Relaxed structures: P-4m2 InGaAs2(100) [zincblende (110)] on R-3m Ba2NF(10-14)

4 cells of InGaAs2(100) on 3 of Ba2NF(10-14), with [010] along [20-2-1]; the film is strained by +0.6% and −2.9% in the plane and +0.5% along its normal. The learned potential PET-MAD placed the film on the substrate, for up to three pairs of terminations. DFT then relaxed up to 6 Å on each side of the interface, with the rest of the substrate held and the rest of the film rigid, and the same atoms of each slab alone.

The strained slab of P-4m2 InGaAs2(100) [zincblende (110)] alone (48 As, 24 Ga and 24 In atoms), relaxed in r2SCAN+rVV10:
96
Lattice="0 8.0153 0 -11.9303 0 0 0 0 38.4" pbc="T T F"
As -11.297 1.862 7.537
As -5.336 1.862 7.54
As -11.299 5.87 7.537
As -5.337 5.868 7.539
In -9.847 3.867 8.185
In -3.884 3.865 8.186
In -9.845 7.873 8.184
In -3.884 7.872 8.183
Ga -6.426 1.863 9.749
Ga -0.459 1.858 9.746
Ga -6.425 5.869 9.749
Ga -0.461 5.867 9.746
As -7.843 3.866 9.806
As -1.877 3.862 9.803
As -7.842 7.873 9.806
As -1.878 7.871 9.803
As -11.094 1.86 11.877
As -5.128 1.86 11.878
In -9.438 3.864 11.9
In -3.471 3.863 11.898
As -11.094 5.868 11.877
As -5.127 5.868 11.878
In -9.438 7.871 11.9
In -3.471 7.872 11.898
Ga -6.45 1.864 13.962
Ga -0.485 1.864 13.962
As -7.85 3.869 13.962
As -1.885 3.869 13.962
Ga -6.45 5.871 13.962
Ga -0.485 5.871 13.962
As -7.85 7.876 13.962
As -1.885 7.876 13.962
As -11.069 1.846 16.037
As -5.104 1.846 16.037
In -9.427 3.849 16.037
In -3.462 3.849 16.037
As -11.069 5.853 16.037
As -5.104 5.853 16.037
In -9.427 7.856 16.037
In -3.462 7.856 16.037
Ga -6.45 1.864 18.112
Ga -0.485 1.864 18.112
As -7.85 3.869 18.111
As -1.885 3.869 18.111
Ga -6.45 5.871 18.112
Ga -0.485 5.871 18.112
As -7.85 7.876 18.111
As -1.885 7.876 18.111
As -11.069 1.846 20.186
As -5.104 1.846 20.186
In -9.427 3.849 20.186
In -3.462 3.849 20.186
As -11.069 5.853 20.186
As -5.104 5.853 20.186
In -9.427 7.856 20.186
In -3.462 7.856 20.186
Ga -6.45 1.864 22.262
Ga -0.485 1.864 22.262
As -7.85 3.869 22.261
As -1.885 3.869 22.261
Ga -6.45 5.871 22.262
Ga -0.485 5.871 22.262
As -7.85 7.876 22.261
As -1.885 7.876 22.261
As -11.069 1.846 24.336
As -5.104 1.846 24.336
In -9.427 3.849 24.336
In -3.462 3.849 24.336
As -11.069 5.853 24.336
As -5.104 5.853 24.336
In -9.427 7.856 24.336
In -3.462 7.856 24.336
Ga -6.473 1.849 26.374
Ga -0.508 1.849 26.374
As -7.885 3.853 26.448
As -1.919 3.853 26.448
Ga -6.473 5.856 26.374
Ga -0.508 5.856 26.374
As -7.885 7.861 26.448
As -1.919 7.861 26.448
As -11.053 1.846 28.419
As -5.088 1.846 28.419
As -11.053 5.853 28.419
As -5.088 5.853 28.419
In -9.396 3.85 28.634
In -3.43 3.85 28.634
In -9.396 7.857 28.634
In -3.43 7.857 28.634
Ga -6.849 1.843 30.085
Ga -0.884 1.843 30.085
Ga -6.849 5.851 30.085
Ga -0.884 5.851 30.085
As -7.969 3.846 30.877
As -2.004 3.846 30.877
As -7.969 7.854 30.877
As -2.004 7.854 30.877

The interface (48 As, 48 Ba, 24 F, 24 Ga, 24 In and 24 N atoms), relaxed in r2SCAN+rVV10:
192
Lattice="0 8.0153 0 -11.9303 0 0 0 0 60.48" pbc="T T F"
Ba -11.925 0.511 7.111
Ba -7.949 0.511 7.111
Ba -3.972 0.511 7.111
Ba -7.96 4.147 7.337
Ba -3.983 4.147 7.337
Ba -0.006 4.147 7.337
F -9.929 6.34 7.298
F -5.952 6.34 7.298
F -1.975 6.34 7.298
N -9.937 2.205 7.459
N -5.961 2.205 7.459
N -1.984 2.205 7.459
F -11.925 0.23 9.906
F -7.948 0.23 9.906
F -3.972 0.23 9.906
Ba -9.947 2.364 10.001
Ba -5.97 2.364 10.001
Ba -1.993 2.364 10.001
N -7.954 4.272 10.021
N -3.977 4.272 10.021
N 0 4.272 10.021
Ba -9.944 6.12 10.125
Ba -5.967 6.12 10.125
Ba -1.99 6.12 10.125
Ba -7.953 4.276 12.824
Ba -3.977 4.276 12.824
Ba 0 4.276 12.824
F -9.942 2.158 12.904
F -5.965 2.158 12.904
F -1.988 2.158 12.904
N -9.942 6.165 12.904
N -5.965 6.165 12.904
N -1.988 6.165 12.904
Ba -7.953 0.039 12.985
Ba -3.977 0.039 12.985
Ba 0 0.039 12.985
Ba -9.942 6.249 15.647
Ba -5.965 6.249 15.647
Ba -1.988 6.249 15.647
N -7.953 0.123 15.727
N -3.977 0.123 15.727
N 0 0.123 15.727
F -7.953 4.131 15.727
F -3.977 4.131 15.727
F 0 4.131 15.727
Ba -9.942 2.012 15.807
Ba -5.965 2.012 15.807
Ba -1.988 2.012 15.807
Ba -7.953 0.207 18.47
Ba -3.977 0.207 18.47
Ba 0 0.207 18.47
N -9.942 2.096 18.55
N -5.965 2.096 18.55
N -1.988 2.096 18.55
F -9.942 6.104 18.55
F -5.965 6.104 18.55
F -1.988 6.104 18.55
Ba -7.953 3.985 18.63
Ba -3.977 3.985 18.63
Ba 0 3.985 18.63
Ba -9.942 2.18 21.292
Ba -5.965 2.18 21.292
Ba -1.988 2.18 21.292
F -7.953 0.061 21.373
F -3.977 0.061 21.373
F 0 0.061 21.373
N -7.953 4.069 21.373
N -3.977 4.069 21.373
N 0 4.069 21.373
Ba -9.942 5.958 21.453
Ba -5.965 5.958 21.453
Ba -1.988 5.958 21.453
F -2.036 1.95 24.066
Ba -7.99 4.138 24.095
Ba -0.034 4.122 24.146
Ba -3.951 4.119 24.17
N -9.922 5.959 24.22
Ba -0.09 7.946 24.245
Ba -7.984 7.953 24.172
F -5.924 2 24.313
F -9.955 2.055 24.318
N -2.049 6.043 24.309
N -5.917 6.087 24.274
Ba -3.918 7.872 24.526
N -7.936 0.139 26.73
N -0.057 0.008 26.771
F -3.601 3.455 26.751
F -0.061 3.815 26.841
F -7.985 3.883 26.828
Ba -6.297 6.122 26.936
Ba -10.009 6.209 26.943
Ba -9.949 1.823 27.105
Ba -6.063 1.97 27.063
Ba -1.846 5.962 27.125
N -3.897 7.842 27.552
Ba -1.744 1.726 27.718
Ga -4.313 7.741 29.341
As -5.324 5.58 30.031
As -11.191 5.763 30.122
As -11.174 1.819 30.215
As -5.293 1.851 30.156
Ga -10.019 7.782 30.819
Ga -4.019 3.753 30.854
Ga -10.037 3.815 30.982
As -2.542 7.781 32.157
In -6.578 5.8 32.321
In -0.787 1.63 32.425
In -6.624 1.744 32.387
In -0.765 5.928 32.372
As -2.267 3.786 32.504
As -8.285 7.765 32.495
As -8.238 3.791 32.561
Ga -3.58 7.783 34.409
As -5.064 1.744 34.489
As -11.067 1.766 34.469
Ga -3.713 3.785 34.533
As -11.083 5.781 34.458
As -5.073 5.818 34.472
Ga -9.677 3.781 34.556
Ga -9.671 7.773 34.555
In -6.654 1.778 36.571
In -0.689 1.778 36.571
As -8.296 3.781 36.572
As -2.331 3.781 36.572
In -6.654 5.785 36.571
In -0.689 5.785 36.571
As -8.296 7.788 36.572
As -2.331 7.788 36.572
As -11.042 1.758 38.646
As -5.076 1.758 38.646
Ga -9.642 3.763 38.647
Ga -3.677 3.763 38.647
As -11.042 5.766 38.646
As -5.076 5.766 38.646
Ga -9.642 7.77 38.647
Ga -3.677 7.77 38.647
In -6.654 1.778 40.721
In -0.689 1.778 40.721
As -8.296 3.781 40.721
As -2.331 3.781 40.721
In -6.654 5.785 40.721
In -0.689 5.785 40.721
As -8.296 7.788 40.721
As -2.331 7.788 40.721
As -11.042 1.758 42.796
As -5.076 1.758 42.796
Ga -9.642 3.763 42.796
Ga -3.677 3.763 42.796
As -11.042 5.766 42.796
As -5.076 5.766 42.796
Ga -9.642 7.77 42.796
Ga -3.677 7.77 42.796
In -6.654 1.778 44.871
In -0.689 1.778 44.871
As -8.296 3.781 44.871
As -2.331 3.781 44.871
In -6.654 5.785 44.871
In -0.689 5.785 44.871
As -8.296 7.788 44.871
As -2.331 7.788 44.871
As -11.042 1.758 46.945
As -5.076 1.758 46.945
Ga -9.642 3.763 46.946
Ga -3.677 3.763 46.946
As -11.042 5.766 46.945
As -5.076 5.766 46.945
Ga -9.642 7.77 46.946
Ga -3.677 7.77 46.946
In -6.664 1.761 49.001
In -0.699 1.761 49.001
As -8.321 3.764 49.031
As -2.356 3.764 49.031
In -6.664 5.768 49.001
In -0.699 5.768 49.001
As -8.321 7.772 49.031
As -2.356 7.772 49.031
As -11.038 1.764 51.097
As -5.073 1.764 51.097
As -11.038 5.771 51.097
As -5.073 5.771 51.097
Ga -9.627 3.767 51.161
Ga -3.662 3.767 51.161
Ga -9.627 7.775 51.161
Ga -3.662 7.775 51.161
In -7.08 1.766 52.714
In -1.115 1.766 52.714
In -7.08 5.774 52.714
In -1.115 5.774 52.714
As -8.529 3.771 53.373
As -2.564 3.771 53.373
As -8.529 7.779 53.373
As -2.564 7.779 53.373

The strained slab of P-4m2 InGaAs2(100) [zincblende (110)] alone (48 As, 24 Ga and 24 In atoms), relaxed in r2SCAN+rVV10:
96
Lattice="0 8.0153 0 -11.9303 0 0 0 0 38.4" pbc="T T F"
As -11.19 1.786 7.529
As -5.225 1.786 7.529
As -11.19 5.793 7.529
As -5.225 5.793 7.529
Ga -10.077 3.789 8.335
Ga -4.112 3.789 8.335
Ga -10.078 7.797 8.335
Ga -4.112 7.797 8.336
In -6.651 1.787 9.77
In -0.686 1.787 9.77
In -6.651 5.795 9.77
In -0.686 5.794 9.77
As -8.301 3.791 9.988
As -2.336 3.791 9.988
As -8.302 7.798 9.988
As -2.336 7.798 9.989
As -11.102 1.787 11.95
As -5.137 1.787 11.95
Ga -9.691 3.79 12.035
Ga -3.725 3.79 12.035
As -11.102 5.794 11.95
As -5.137 5.794 11.95
Ga -9.691 7.798 12.035
Ga -3.726 7.798 12.035
In -6.683 1.792 14.07
In -0.718 1.792 14.07
As -8.325 3.795 14.07
As -2.359 3.795 14.07
In -6.683 5.8 14.07
In -0.718 5.8 14.07
As -8.325 7.803 14.07
As -2.359 7.803 14.07
As -11.07 1.772 16.145
As -5.105 1.772 16.145
Ga -9.671 3.777 16.145
Ga -3.706 3.777 16.145
As -11.07 5.78 16.145
As -5.105 5.78 16.145
Ga -9.671 7.785 16.145
Ga -3.706 7.785 16.145
In -6.683 1.792 18.22
In -0.718 1.792 18.22
As -8.325 3.795 18.22
As -2.359 3.795 18.22
In -6.683 5.8 18.22
In -0.718 5.8 18.22
As -8.325 7.803 18.22
As -2.359 7.803 18.22
As -11.07 1.772 20.294
As -5.105 1.772 20.294
Ga -9.671 3.777 20.295
Ga -3.706 3.777 20.295
As -11.07 5.78 20.294
As -5.105 5.78 20.294
Ga -9.671 7.785 20.295
Ga -3.706 7.785 20.295
In -6.683 1.792 22.369
In -0.718 1.792 22.369
As -8.325 3.795 22.369
As -2.359 3.795 22.369
In -6.683 5.8 22.369
In -0.718 5.8 22.369
As -8.325 7.803 22.369
As -2.359 7.803 22.369
As -11.07 1.772 24.444
As -5.105 1.772 24.444
Ga -9.671 3.777 24.444
Ga -3.706 3.777 24.444
As -11.07 5.78 24.444
As -5.105 5.78 24.444
Ga -9.671 7.785 24.444
Ga -3.706 7.785 24.444
In -6.693 1.775 26.499
In -0.728 1.775 26.499
As -8.35 3.778 26.53
As -2.385 3.778 26.53
In -6.693 5.783 26.499
In -0.728 5.783 26.499
As -8.35 7.786 26.53
As -2.385 7.786 26.53
As -11.067 1.778 28.596
As -5.101 1.778 28.596
As -11.067 5.786 28.596
As -5.101 5.786 28.596
Ga -9.656 3.782 28.659
Ga -3.691 3.782 28.659
Ga -9.656 7.789 28.659
Ga -3.691 7.789 28.659
In -7.109 1.78 30.212
In -1.144 1.78 30.212
In -7.109 5.788 30.212
In -1.144 5.788 30.212
As -8.558 3.785 30.871
As -2.593 3.785 30.871
As -8.558 7.793 30.871
As -2.593 7.793 30.871
